Relaxed surfaces of Ge17Te2 (R-3m)

Miller indices refer to the conventional cell with roughly a = 4.0 Å, c = 96.6 Å. A slab's termination, or an adsorbate's site, needn't be the most stable one. Unless it was free, the lattice is the bulk crystal's, which may come from another functional.

A (0001) slab (34 Ge and 4 Te atoms), relaxed in r2SCAN+rVV10 with the first 32 atoms held:
38
Lattice="4.03 0 0 0 6.9802 0 0 0 46.5099" pbc="T T F"
Ge 0 2.327 11.467
Ge 2.015 5.817 11.467
Ge 2.015 1.163 12.255
Ge 0 4.653 12.255
Ge 2.015 1.163 14.709
Ge 0 4.653 14.709
Ge 0 0 15.517
Ge 2.015 3.49 15.517
Ge 0 0 17.968
Ge 2.015 3.49 17.968
Ge 0 2.327 18.774
Ge 2.015 5.817 18.774
Ge 0 2.327 21.224
Ge 2.015 5.817 21.224
Ge 2.015 1.163 22.03
Ge 0 4.653 22.03
Ge 2.015 1.163 24.48
Ge 0 4.653 24.48
Ge 0 0 25.286
Ge 2.015 3.49 25.286
Ge 0 0 27.736
Ge 2.015 3.49 27.736
Ge 0 2.327 28.542
Ge 2.015 5.817 28.542
Ge 0 2.327 30.993
Ge 2.015 5.817 30.993
Ge 2.015 1.163 31.801
Ge 0 4.653 31.801
Ge 2.015 1.163 34.255
Ge 0 4.653 34.255
Ge 0 0 35.043
Ge 2.015 3.49 35.043
Ge 0 0.144 7.715
Te 2.015 5.65 8.846
Te 0 2.475 8.894
Te 0 6.832 37.616
Te 2.015 3.657 37.664
Ge 0 2.183 38.795

A (10-17) slab (68 Ge and 8 Te atoms), relaxed in r2SCAN+rVV10 with the first 28 atoms held:
76
Lattice="4.03 0 0 -2.015 33.2622 0 0 0 27.7342" pbc="T T F"
Ge 2.015 16.748 11.445
Ge 2.015 26.015 11.505
Ge 0 20.19 11.775
Te 0 29.593 11.801
Ge 2.015 23.635 12.105
Ge 0 27.064 12.44
Ge 2.015 31.553 12.506
Ge 2.015 2.78 12.572
Ge 0 6.209 12.906
Te 2.015 0.251 13.211
Ge 2.015 9.654 13.236
Ge 0 3.829 13.507
Ge 0 13.096 13.567
Ge 2.015 7.277 13.836
Ge 2.015 16.537 13.898
Ge 0 10.72 14.167
Ge 0 19.979 14.229
Ge 2.015 14.161 14.498
Ge 2.015 23.422 14.559
Ge 0 17.603 14.829
Ge 0 26.869 14.888
Ge 2.015 21.045 15.159
Te 2.015 30.448 15.185
Ge 0 24.49 15.489
Ge 2.015 27.918 15.823
Ge 0 32.408 15.89
Ge 0 3.635 15.956
Ge 2.015 7.063 16.29
Ge 0 17.637 7.052
Ge 0 9.975 7.371
Ge 2.015 11.444 7.741
Ge 0 24.787 7.802
Ge 2.015 13.862 7.871
Ge 0 15.321 8.116
Te 2.015 28.14 8.121
Ge 2.015 18.591 8.163
Ge 2.015 21 8.45
Ge 0 22.417 8.775
Ge 0 29.773 9.021
Ge 2.015 25.619 9.061
Ge 2.015 5.543 9.262
Ge 0 8.97 9.743
Te 2.013 32.598 9.671
Ge 0.004 1.791 9.845
Ge 2.019 3.175 10.097
Ge 2.015 12.341 10.201
Ge 0 6.508 10.384
Ge 0 15.658 10.554
Ge 2.015 9.91 10.819
Ge 2.015 19.172 10.768
Ge 0 13.319 11.187
Ge 0 22.551 11.223
Ge 0 10.495 16.547
Te 0 1.147 16.819
Ge 2.015 4.707 16.926
Ge 2.015 13.892 16.916
Ge 0 8.16 17.169
Ge 0 17.248 17.348
Ge 2.015 11.466 17.527
Ge 2.015 20.636 17.651
Ge 0 14.812 18.004
Ge 0 21.998 17.998
Ge 0 24.452 17.976
Ge 2.013 27.64 18.304
Ge 2.015 18.24 18.416
Ge -0.003 29.016 18.539
Te 0.003 31.467 18.729
Ge 2.015 25.286 19.232
Ge 2.015 5.195 19.37
Ge 0 1.062 19.581
Ge 0 8.444 19.615
Ge 2.015 9.908 19.857
Ge 2.015 12.325 19.99
Te 2.015 2.721 20.427
Ge 0 13.797 20.365
Ge 0 6.084 20.588

A (11-26) slab (102 Ge and 12 Te atoms), relaxed in r2SCAN+rVV10 with the first 50 atoms held:
114
Lattice="6.9802 0 0 2.3267 32.5008 0 0 0 27.8279" pbc="T T F"
Ge 2.327 2.804 11.452
Ge 3.49 19.198 11.47
Ge 4.653 3.586 11.55
Ge 5.817 19.997 11.57
Ge 4.653 6.021 11.854
Ge 5.817 22.43 11.874
Ge 6.98 6.823 11.955
Ge 8.144 23.231 11.974
Ge 6.98 9.255 12.259
Ge 8.144 25.667 12.279
Ge 2.327 10.055 12.359
Ge 3.49 26.449 12.376
Ge 2.327 12.486 12.662
Te 3.49 29.038 12.7
Ge 4.653 13.286 12.762
Ge 5.817 30.752 12.914
Ge 4.653 15.717 13.066
Te 8.144 32.466 13.128
Ge 6.98 16.516 13.166
Ge 5.817 2.554 13.452
Ge 1.163 3.336 13.55
Ge 6.98 18.948 13.47
Ge 2.327 19.747 13.57
Ge 1.163 5.771 13.854
Ge 2.327 22.18 13.874
Ge 3.49 6.573 13.954
Ge 4.653 22.982 13.974
Ge 3.49 9.006 14.258
Ge 4.653 25.417 14.278
Ge 5.817 9.805 14.358
Ge 6.98 26.199 14.376
Ge 5.817 12.237 14.662
Te 6.98 28.788 14.699
Ge 1.163 13.036 14.762
Ge 2.327 30.502 14.914
Ge 1.163 15.467 15.066
Te 4.653 32.216 15.128
Ge 3.49 16.266 15.165
Ge 2.327 2.304 15.451
Ge 4.653 3.086 15.549
Ge 3.49 18.698 15.469
Ge 5.817 19.497 15.569
Ge 4.653 5.521 15.853
Ge 5.817 21.93 15.873
Ge 6.98 6.323 15.954
Ge 8.144 22.732 15.973
Ge 6.98 8.756 16.258
Ge 8.144 25.167 16.278
Ge 2.327 9.555 16.357
Ge 3.49 25.949 16.375
Te 2.177 1.058 6.703
Ge 4.989 4.003 7.15
Ge 2.75 3.202 7.814
Ge 6.811 10.057 7.976
Ge 4.937 6.205 8.263
Ge 6.826 7.63 8.395
Ge 2.182 13.212 8.41
Ge 5.644 31.977 8.655
Te 5.797 0.455 8.808
Ge 4.49 16.411 8.826
Ge 1.996 10.818 8.888
Ge 4.322 14.014 9.325
Ge 6.774 19.636 9.261
Ge 5.748 3.06 9.384
Ge 1.129 3.809 9.549
Ge 2.045 22.901 9.612
Ge 6.622 17.236 9.741
Ge 1.18 6.24 9.87
Ge 3.475 7.09 9.972
Ge 1.932 20.486 10.126
Ge 7.34 26.753 10.093
Ge 3.53 9.518 10.258
Ge 5.872 10.28 10.317
Ge 4.329 23.556 10.345
Te 6.756 29.374 10.495
Ge 5.853 12.722 10.677
Ge 1.207 13.512 10.725
Ge 5.144 25.759 10.715
Ge 9.016 31.09 10.827
Te 2.224 0.236 11.01
Ge 1.193 15.95 11.079
Ge 3.522 16.754 11.13
Ge 2.295 11.998 16.698
Ge 4.624 12.803 16.749
Te 3.593 28.516 16.818
Ge 6.108 30.163 17.001
Ge 0.673 2.994 17.113
Ge 4.609 15.241 17.103
Ge 6.944 16.031 17.151
Te 8.367 31.88 17.333
Ge 1.488 5.197 17.483
Ge 6.925 18.473 17.511
Ge 2.287 19.235 17.57
Ge 5.457 2 17.735
Ge 3.885 8.266 17.702
Ge 2.341 21.662 17.856
Ge 4.636 22.513 17.958
Ge 6.175 11.517 18.087
Ge 3.772 5.852 18.216
Ge 4.688 24.944 18.279
Ge 7.049 25.693 18.444
Ge 1.495 14.739 18.503
Ge 6.023 9.117 18.567
Ge 3.821 17.935 18.94
Ge 1.327 12.342 19.002
Te 7 28.298 19.02
Ge 2.5 29.277 19.173
Ge 3.635 15.541 19.418
Ge 5.971 21.123 19.433
Ge 7.86 22.548 19.565
Ge 5.986 18.696 19.852
Ge 3.067 25.551 20.014
Ge 7.809 24.75 20.678
Te 3.64 27.695 21.125

A (10-17) slab (68 Ge and 8 Te atoms), relaxed in r2SCAN+rVV10 with the first 28 atoms held:
76
Lattice="4.03 0 0 -2.015 33.2622 0 0 0 27.7339" pbc="T T F"
Ge 0 21.899 11.445
Te 0 31.302 11.47
Ge 2.015 25.344 11.775
Ge 0 28.773 12.109
Ge 0 0 12.175
Ge 2.015 4.489 12.241
Ge 0 7.918 12.575
Te 2.015 1.96 12.88
Ge 2.015 11.363 12.905
Ge 0 5.538 13.176
Ge 0 14.805 13.236
Ge 2.015 8.986 13.506
Ge 2.015 18.246 13.567
Ge 0 12.429 13.836
Ge 0 21.688 13.898
Ge 2.015 15.87 14.167
Ge 2.015 25.131 14.228
Ge 0 19.312 14.498
Ge 0 28.578 14.558
Ge 2.015 22.754 14.829
Te 2.015 32.157 14.854
Ge 0 26.199 15.159
Ge 2.015 29.627 15.493
Ge 2.015 0.854 15.559
Ge 0 5.344 15.625
Ge 2.015 8.772 15.959
Te 0 2.814 16.264
Ge 0 12.217 16.289
Ge 2.015 15.174 7.314
Ge 0 26.558 7.432
Ge 2.015 22.93 7.641
Ge 0 16.617 7.715
Te 2.015 29.883 7.788
Ge 0 19.042 7.854
Ge 2.015 20.478 8.143
Ge 0 24.186 8.336
Ge 2.015 27.355 8.692
Ge 0 31.512 8.695
Ge 2.015 7.18 8.852
Te 0.001 1.007 9.341
Ge 0 3.462 9.501
Ge 2.015 14.2 9.704
Ge 2.015 4.831 9.764
Ge 0 10.482 9.823
Ge 0 8.037 10.093
Ge 0 17.496 10.178
Ge 2.015 11.754 10.368
Ge 2.015 20.804 10.6
Ge 0 15.073 10.816
Ge 0 24.255 10.837
Ge 2.015 27.716 11.135
Ge 2.015 18.447 11.174
Ge 2.015 6.401 16.599
Ge 2.015 15.669 16.56
Ge 0 9.862 16.897
Ge 0 19.044 16.917
Ge 2.015 13.313 17.134
Ge 2.015 22.362 17.366
Ge 0 16.621 17.556
Ge 0 26.08 17.641
Ge 0 23.635 17.911
Ge 2.015 19.917 18.03
Ge 2.015 29.286 17.97
Ge 0 30.655 18.233
Te -0.001 33.109 18.393
Ge 2.015 26.937 18.882
Ge 0 2.605 19.039
Ge 2.015 6.762 19.042
Ge 0 9.931 19.397
Ge 2.015 13.638 19.591
Te 2.015 4.234 19.946
Ge 0 15.075 19.88
Ge 0 17.499 20.019
Ge 2.015 11.186 20.093
Ge 0 7.559 20.302
Ge 2.015 18.943 20.42

A (11-29) slab (102 Ge and 12 Te atoms), relaxed in r2SCAN+rVV10 with the first 40 atoms held:
114
Lattice="6.9802 0 0 -1.1634 32.8116 0 0 0 25.9896" pbc="T T F"
Te 3.49 29.629 10.937
Ge 0 19.511 11.091
Ge 2.327 20.303 11.239
Ge 3.49 9.539 11.272
Ge 5.817 31.327 11.256
Ge 5.817 10.331 11.42
Te 2.327 0.213 11.574
Ge 2.327 22.712 11.691
Ge 4.653 23.506 11.84
Ge 5.817 12.739 11.872
Ge 1.163 13.531 12.02
Ge 2.327 2.777 12.055
Ge 4.653 3.552 12.2
Ge 4.653 25.918 12.292
Ge 0 26.693 12.437
Ge 1.163 15.939 12.472
Ge 3.49 16.731 12.62
Ge 4.653 5.964 12.652
Ge 0 6.758 12.801
Te 0 29.257 12.918
Ge 3.49 19.14 13.072
Ge 5.817 19.931 13.22
Ge 2.327 30.955 13.236
Ge 0 9.168 13.253
Ge 2.327 9.96 13.401
Te 4.653 32.653 13.555
Ge 5.817 22.341 13.672
Ge 1.163 23.135 13.821
Ge 2.327 12.368 13.852
Ge 5.817 2.406 14.035
Ge 4.653 13.16 14.001
Ge 1.163 3.181 14.18
Ge 1.163 25.547 14.273
Ge 3.49 26.322 14.418
Ge 4.653 15.568 14.452
Ge 1.163 5.593 14.633
Ge 0 16.36 14.601
Ge 3.49 6.387 14.781
Te 3.49 28.886 14.899
Ge 0 18.768 15.052
Ge 0.192 19.246 7.289
Ge -1.079 32.587 7.338
Te 2.466 1.154 7.418
Ge 3.712 9.504 7.458
Ge 2.016 23.4 7.47
Ge 5.504 13.592 7.69
Ge 1.977 3.851 7.794
Ge 1.911 20.903 7.924
Ge 5.486 11.103 8.113
Ge 0.085 27.588 8.065
Ge 4.278 24.125 8.334
Ge 0.719 14.555 8.448
Ge 3.719 17.32 8.369
Ge 1.225 17.034 8.521
Ge 4.152 4.852 8.551
Ge 4.703 7.271 8.636
Ge 0.207 7.453 8.639
Ge 4.97 26.394 8.782
Te -0.092 30.32 8.772
Ge 5.925 20.494 9.15
Ge 3.598 19.66 9.159
Ge 2.354 32.157 9.23
Ge 0.162 9.812 9.346
Ge 2.473 10.696 9.351
Te 5.887 0.859 9.61
Ge 5.891 22.922 9.715
Ge 2.332 13.168 9.834
Ge 1.197 23.904 9.822
Ge 5.782 3.511 9.98
Ge 4.683 13.96 10.046
Ge 1.23 4.019 10.184
Ge 0.974 26.356 10.186
Ge 4.617 16.377 10.471
Ge 3.372 27.069 10.496
Ge 1.15 6.409 10.665
Ge -0.01 17.082 10.682
Ge 3.495 7.114 10.842
Ge 3.496 8.806 15.181
Ge 2.31 19.603 15.202
Ge 5.83 9.55 15.391
Ge 5.875 31.034 15.587
Ge 2.4 21.998 15.682
Ge 5.773 11.954 15.847
Te 1.347 32.245 15.779
Ge 4.8 22.668 15.899
Ge 2.283 2.044 16.091
Ge 1.153 12.713 16.05
Ge 4.617 2.937 16.178
Ge 4.687 25.126 16.233
Ge 0.017 26.017 16.444
Ge 0.972 15.183 16.512
Ge 3.327 15.907 16.574
Ge 3.78 18.263 16.578
Ge 4.544 5.373 16.712
Ge -0.099 6.209 16.724
Te -0.084 28.519 17.22
Ge 6.003 18.792 17.335
Ge 0.715 22.616 17.331
Ge 2.415 29.426 17.336
Ge -0.152 8.567 17.408
Ge 2.326 8.89 17.375
Ge 2.785 11.378 17.457
Ge 6.346 1.874 17.582
Ge 5.071 14.809 17.851
Ge 3.01 25.614 17.948
Te 4.854 32.207 17.898
Ge 1.624 5.045 17.973
Ge 5.712 21.34 17.959
Ge 4.987 12.3 18.23
Ge 1.568 2.569 18.486
Ge -0.16 16.432 18.461
Ge 0.766 24.791 18.541
Ge 3.358 6.69 18.598
Te 3.605 27.733 19.125

A (11-23) slab (102 Ge and 12 Te atoms), relaxed in r2SCAN+rVV10 with the first 42 atoms held:
114
Lattice="6.9802 0 0 -1.1634 32.3128 0 0 0 26.1738" pbc="T T F"
Ge 5.817 13.69 10.949
Ge 1.163 14.494 10.999
Ge 1.163 16.939 11.152
Ge 3.49 17.743 11.202
Ge 3.49 20.189 11.355
Ge 5.817 20.993 11.405
Ge 5.817 23.44 11.558
Ge 1.163 24.246 11.609
Ge 1.163 26.695 11.762
Ge 3.49 27.482 11.811
Te 3.49 30.086 11.974
Ge 5.817 31.81 12.081
Te 2.327 1.222 12.189
Ge 2.327 3.825 12.352
Ge 4.653 4.612 12.401
Ge 4.653 7.061 12.554
Ge 0 7.868 12.604
Ge 0 10.315 12.757
Ge 2.327 11.119 12.807
Ge 2.327 13.564 12.96
Ge 4.653 14.368 13.01
Ge 4.653 16.814 13.163
Ge 0 17.618 13.214
Ge 0 20.063 13.366
Ge 2.327 20.867 13.417
Ge 2.327 23.314 13.569
Ge 4.653 24.12 13.62
Ge 4.653 26.57 13.773
Ge 0 27.356 13.822
Te 0 29.96 13.985
Ge 2.327 31.685 14.092
Te 5.817 1.096 14.2
Ge 5.817 3.7 14.363
Ge 1.163 4.486 14.412
Ge 1.163 6.936 14.565
Ge 3.49 7.742 14.615
Ge 3.49 10.189 14.768
Ge 5.817 10.993 14.819
Ge 5.817 13.439 14.971
Ge 1.163 14.242 15.022
Ge 1.163 16.688 15.174
Ge 3.49 17.492 15.225
Ge 3.21 20.417 7.063
Ge 1.291 16.291 7.324
Ge 5.541 23.717 7.311
Ge 0.86 27.014 7.34
Te 3.332 30.249 7.615
Te 2.516 1.548 7.834
Ge 3.019 17.995 7.751
Ge 5.367 21.312 7.906
Ge 4.912 4.793 8.009
Ge 0.114 0.046 8.051
Ge 0.697 24.657 8.113
Ge 0.23 8.034 8.332
Ge 2.995 27.838 8.257
Ge 2.399 11.498 8.428
Ge 2.106 14.115 8.734
Ge 2.742 3.882 8.773
Ge 5.042 7.068 9.013
Ge 4.79 17.115 9.147
Ge 0.189 17.782 9.111
Ge 0.369 10.354 9.202
Ge 0.056 20.249 9.323
Ge 4.304 14.789 9.437
Ge 2.37 21.113 9.352
Ge 2.323 23.567 9.543
Ge 4.661 24.378 9.575
Ge 0.057 27.568 9.675
Ge 4.665 26.841 9.753
Te -0.094 30.35 9.813
Ge 2.355 31.667 9.865
Te 5.832 1.318 10.115
Ge 5.773 4.006 10.252
Ge 1.141 4.733 10.408
Ge 1.153 7.194 10.518
Ge 3.467 8.045 10.581
Ge 3.355 10.521 10.636
Ge 5.733 11.244 10.788
Ge 3.574 19.938 15.386
Ge 5.952 20.661 15.538
Ge 5.84 23.137 15.593
Ge 1.173 23.988 15.655
Ge 1.186 26.449 15.765
Ge 3.534 27.176 15.922
Te 3.475 29.864 16.058
Ge 5.789 31.827 16.309
Te 2.421 0.832 16.36
Ge 4.642 4.341 16.42
Ge 2.269 3.614 16.499
Ge 4.646 6.804 16.599
Ge 0.004 7.614 16.631
Ge 5.003 16.393 16.736
Ge -0.044 10.069 16.821
Ge 2.271 10.933 16.851
Ge 4.517 14.066 17.027
Ge 1.958 20.828 16.972
Ge 2.138 13.4 17.063
Ge 4.265 24.114 17.161
Ge 0.22 17.067 17.44
Ge -0.415 27.3 17.401
Ge -0.072 19.684 17.746
Ge 2.096 23.148 17.842
Ge 6.312 3.344 17.917
Ge 1.63 6.525 18.061
Ge 2.212 31.136 18.123
Ge 4.395 26.389 18.164
Ge 3.94 9.87 18.268
Te -0.189 29.634 18.34
Ge 6.288 13.187 18.422
Te 5.975 0.932 18.559
Ge 1.466 4.168 18.833
Ge 1.035 14.89 18.85
Ge 3.766 7.465 18.862
Ge 6.097 10.765 19.11

A (10-11) slab (102 Ge and 12 Te atoms), relaxed in r2SCAN+rVV10 with the first 40 atoms held:
114
Lattice="8.0601 0 0 -2.015 32.2709 0 0 0 24.7236" pbc="T T F"
Ge 2.015 0.126 10.618
Ge 6.045 0.126 10.618
Ge 0 24.015 10.92
Ge 4.03 24.015 10.92
Ge 0 21.565 11.009
Ge 4.03 21.565 11.009
Ge 0 14.253 11.272
Ge 4.03 14.253 11.272
Ge 0 11.804 11.361
Ge 4.03 11.804 11.361
Ge 0 4.501 11.624
Ge 4.03 4.501 11.624
Te 0 1.894 11.718
Te 4.03 1.894 11.718
Ge 2.015 27.317 11.965
Ge 6.045 27.317 11.965
Ge 2.015 24.865 12.054
Ge 6.045 24.865 12.054
Ge 2.015 17.549 12.318
Ge 6.045 17.549 12.318
Ge 2.015 15.1 12.406
Ge 6.045 15.1 12.406
Ge 2.015 7.784 12.67
Ge 6.045 7.784 12.67
Ge 2.015 5.331 12.758
Ge 6.045 5.331 12.758
Te 0 30.754 13.005
Te 4.03 30.754 13.005
Ge 0 28.147 13.099
Ge 4.03 28.147 13.099
Ge 0 20.844 13.363
Ge 4.03 20.844 13.363
Ge 0 18.395 13.451
Ge 4.03 18.395 13.451
Ge 0 11.083 13.715
Ge 4.03 11.083 13.715
Ge 0 8.633 13.803
Ge 4.03 8.633 13.803
Ge 0 0.252 14.106
Ge 4.03 0.252 14.106
Ge 0.013 0.253 7.186
Ge -1.328 21.421 7.502
Ge 1.336 21.41 7.493
Ge 2.04 4.257 7.726
Ge 2.691 11.46 7.781
Ge 5.367 11.463 7.785
Te 5.889 1.736 8.062
Ge 1.931 23.676 8.085
Ge 6.137 23.686 8.091
Ge 4.008 27.418 8.119
Te 2.134 1.595 8.167
Ge 0.049 27.564 8.263
Ge 2.043 13.703 8.37
Ge 6.019 13.705 8.371
Ge 0.001 17.496 8.366
Ge 4.031 24.914 8.588
Ge 0.007 25.112 8.601
Ge 6.061 4.181 8.711
Ge 4.025 7.665 8.83
Ge 0.001 15.008 8.911
Ge 4.03 15.051 8.872
Ge 0.198 5.135 9.205
Ge 3.873 5.177 9.215
Te 2.055 30.723 9.312
Ge 4.03 17.425 9.367
Te 6.038 30.761 9.402
Ge 6.017 27.948 9.531
Ge -0.005 7.539 9.575
Ge 2.087 28.092 9.612
Ge 1.997 20.774 9.834
Ge 6.064 20.772 9.836
Ge 1.828 18.288 9.925
Ge 6.232 18.287 9.924
Ge 2.031 10.987 10.187
Ge 6.03 10.977 10.188
Ge 2.137 8.488 10.261
Ge 5.907 8.47 10.262
Ge 1.999 21.662 14.537
Ge 6.06 21.672 14.536
Ge 1.893 24.16 14.463
Ge 6.183 24.179 14.462
Ge 2.202 14.36 14.799
Ge 5.858 14.361 14.799
Ge 2.034 11.874 14.889
Ge 6.027 11.877 14.887
Ge 1.943 4.556 15.111
Ge 4.035 25.11 15.148
Ge 6.073 4.7 15.193
Te 6.052 1.888 15.322
Te 1.975 1.925 15.411
Ge 0 15.223 15.357
Ge 0.157 27.472 15.509
Ge 3.832 27.513 15.518
Ge 4.029 17.641 15.812
Ge 0 17.597 15.852
Ge 0.005 24.983 15.893
Ge 6.029 28.468 16.012
Ge 4.024 7.536 16.123
Ge -0.001 7.734 16.136
Ge 4.029 15.153 16.358
Ge 1.987 18.946 16.354
Ge 6.072 18.944 16.353
Ge 3.981 5.084 16.46
Ge 0.022 5.231 16.605
Ge 2.099 8.972 16.639
Ge 5.953 8.962 16.632
Te 1.896 31.053 16.556
Te -1.859 30.912 16.662
Ge 1.339 21.189 16.943
Ge 6.723 21.186 16.938
Ge 1.99 28.391 16.997
Ge 2.694 11.238 17.23
Ge 5.358 11.227 17.221
Ge 6.032 0.124 17.537

A (1 0 -1 10) slab (68 Ge and 8 Te atoms), relaxed in r2SCAN+rVV10 with the first 38 atoms held:
76
Lattice="4.03 0 0 0 34.2841 0 0 0 25.1254" pbc="T T F"
Te 2.015 29.896 10.413
Ge 2.015 2.105 10.544
Ge 0 5.55 10.538
Ge 2.015 9.011 10.526
Ge 0 12.469 10.516
Ge 2.015 15.926 10.505
Ge 0 19.383 10.495
Ge 2.015 22.842 10.484
Ge 0 26.305 10.471
Ge 0 31.916 10.921
Ge 0 10.163 11.347
Ge 2.015 13.621 11.337
Ge 0 17.078 11.326
Ge 2.015 20.536 11.316
Ge 0 23.997 11.304
Ge 2.015 27.442 11.298
Ge 0 3.242 11.371
Ge 2.015 6.705 11.358
Te 2.015 33.935 11.429
Te 0 31.08 13.696
Ge 0 3.29 13.827
Ge 2.015 6.734 13.821
Ge 0 10.195 13.809
Ge 2.015 13.653 13.799
Ge 0 17.11 13.788
Ge 2.015 20.568 13.778
Ge 0 24.026 13.767
Ge 2.015 27.49 13.755
Ge 2.015 33.1 14.204
Ge 0 7.889 14.641
Ge 2.015 11.348 14.63
Ge 0 14.805 14.62
Ge 2.015 18.263 14.61
Ge 0 21.72 14.599
Ge 2.015 25.181 14.587
Ge 0 28.626 14.581
Te 0 0.836 14.712
Ge 2.015 4.426 14.654
Ge 2.015 11.201 6.83
Ge 2.015 18.063 6.825
Ge 2.015 24.972 6.846
Ge 2.015 4.298 6.881
Te 0 28.222 6.859
Ge 2.015 29.918 7.631
Ge 0 7.627 7.809
Ge 0 14.486 7.816
Ge 0 21.365 7.808
Ge 0 0.707 7.993
Ge 2.015 8.996 8.02
Ge 0 12.083 8.014
Ge 2.015 15.862 8.021
Ge 0 18.962 7.988
Ge 2.015 22.749 8.009
Ge 0 25.84 8.049
Te 0 32.531 8.004
Ge 2.015 2.08 8.055
Ge 0 5.211 8.06
Ge 2.015 4.891 17.076
Ge 0 7.982 17.116
Ge 2.015 11.769 17.137
Ge 0 14.869 17.104
Ge 2.015 18.648 17.111
Ge 0 21.736 17.105
Ge 2.015 25.52 17.065
Ge 0 28.651 17.07
Ge 2.015 30.024 17.132
Te 2.015 32.484 17.122
Ge 2.015 9.366 17.318
Ge 2.015 16.245 17.309
Ge 2.015 23.104 17.317
Ge 0 0.813 17.494
Ge 0 26.433 18.244
Te 2.015 2.51 18.267
Ge 0 5.759 18.28
Ge 0 12.668 18.301
Ge 0 19.531 18.296

A (01-12) slab (102 Ge and 12 Te atoms), relaxed in r2SCAN+rVV10 with the first 44 atoms held:
114
Lattice="8.0601 0 0 0 32.3338 0 0 0 24.7032" pbc="T T F"
Ge 0 14.694 10.523
Ge 4.03 14.694 10.523
Ge 2.015 32.083 10.611
Ge 6.045 32.083 10.611
Ge 0 17.138 10.699
Ge 4.03 17.138 10.699
Ge 2.015 8.114 11.215
Ge 6.045 8.114 11.215
Ge 0 24.44 11.226
Ge 4.03 24.44 11.226
Ge 2.015 10.559 11.391
Ge 6.045 10.559 11.391
Ge 0 26.887 11.403
Ge 4.03 26.887 11.403
Te 0 1.388 11.896
Te 4.03 1.388 11.896
Ge 2.015 17.857 11.918
Ge 6.045 17.857 11.918
Ge 0 3.99 12.083
Ge 4.03 3.99 12.083
Ge 2.015 20.302 12.094
Ge 6.045 20.302 12.094
Ge 0 11.279 12.609
Ge 4.03 11.279 12.609
Ge 2.015 27.59 12.62
Ge 6.045 27.59 12.62
Ge 0 13.723 12.786
Ge 4.03 13.723 12.786
Te 2.015 30.192 12.807
Te 6.045 30.192 12.807
Ge 2.015 4.693 13.301
Ge 6.045 4.693 13.301
Ge 0 21.021 13.312
Ge 4.03 21.021 13.312
Ge 2.015 7.141 13.477
Ge 6.045 7.141 13.477
Ge 0 23.466 13.489
Ge 4.03 23.466 13.489
Ge 2.015 14.443 14.004
Ge 6.045 14.443 14.004
Ge 0 31.831 14.092
Ge 4.03 31.831 14.092
Ge 2.015 16.887 14.18
Ge 6.045 16.887 14.18
Ge 8.03 0.39 7.147
Ge 2.016 16.198 7.3
Ge 6.045 16.244 7.305
Ge 4.716 8.314 7.724
Ge 7.367 8.312 7.721
Ge 1.338 24.564 7.653
Ge 6.709 24.574 7.657
Ge 6.037 4.288 8.148
Te 2.179 1.665 8.233
Ge 0.01 17.463 8.206
Ge 4.021 17.467 8.205
Te 5.935 1.579 8.286
Ge 1.977 26.723 8.443
Ge 6.062 26.732 8.449
Ge 4.117 10.504 8.509
Ge 7.971 10.504 8.511
Ge 0.006 19.785 9.003
Ge 4.023 19.794 8.989
Te 4.03 30.503 8.99
Ge 2.014 11.689 9.096
Ge 6.044 11.881 9.097
Ge 4.016 27.908 9.14
Ge 8.053 27.989 9.086
Ge 1.954 3.985 9.208
Ge 2.015 14.28 9.167
Ge 6.045 14.388 9.175
Te 0.009 30.682 9.163
Ge 2.01 21.079 9.735
Ge 6.049 21.068 9.736
Ge 4.175 4.893 9.771
Ge 7.834 4.932 9.791
Ge 1.999 23.689 9.931
Ge 6.059 23.686 9.93
Ge 4.038 7.392 9.967
Ge 8.049 7.412 9.974
Ge 2.026 24.168 14.73
Ge 6.037 24.188 14.736
Ge 0.016 7.892 14.772
Ge 4.016 7.894 14.773
Ge 2.241 26.649 14.912
Ge 5.901 26.687 14.932
Ge 0.005 10.501 14.968
Ge 4.026 10.512 14.967
Te 2.006 0.899 15.54
Ge 4.03 17.192 15.528
Ge 0 17.301 15.537
Ge 0.061 27.595 15.495
Ge 2.022 3.591 15.617
Ge 6.059 3.672 15.563
Ge 4.031 19.699 15.606
Ge 0.001 19.891 15.607
Te 6.046 1.077 15.713
Ge 2.009 11.796 15.7
Ge 6.052 11.786 15.714
Ge 2.104 21.076 16.192
Ge 5.959 21.077 16.194
Ge 4.013 4.848 16.254
Ge 0.038 4.857 16.26
Te 4.14 30.002 16.417
Ge 2.005 14.117 16.498
Ge 6.055 14.113 16.498
Te 7.896 29.915 16.47
Ge 4.038 27.292 16.556
Ge 0.677 7.017 17.05
Ge 3.367 7.006 17.047
Ge 2.708 23.268 16.982
Ge 5.36 23.266 16.979
Ge 4.03 15.336 17.398
Ge 8.059 15.383 17.403
Ge 2.045 31.19 17.556
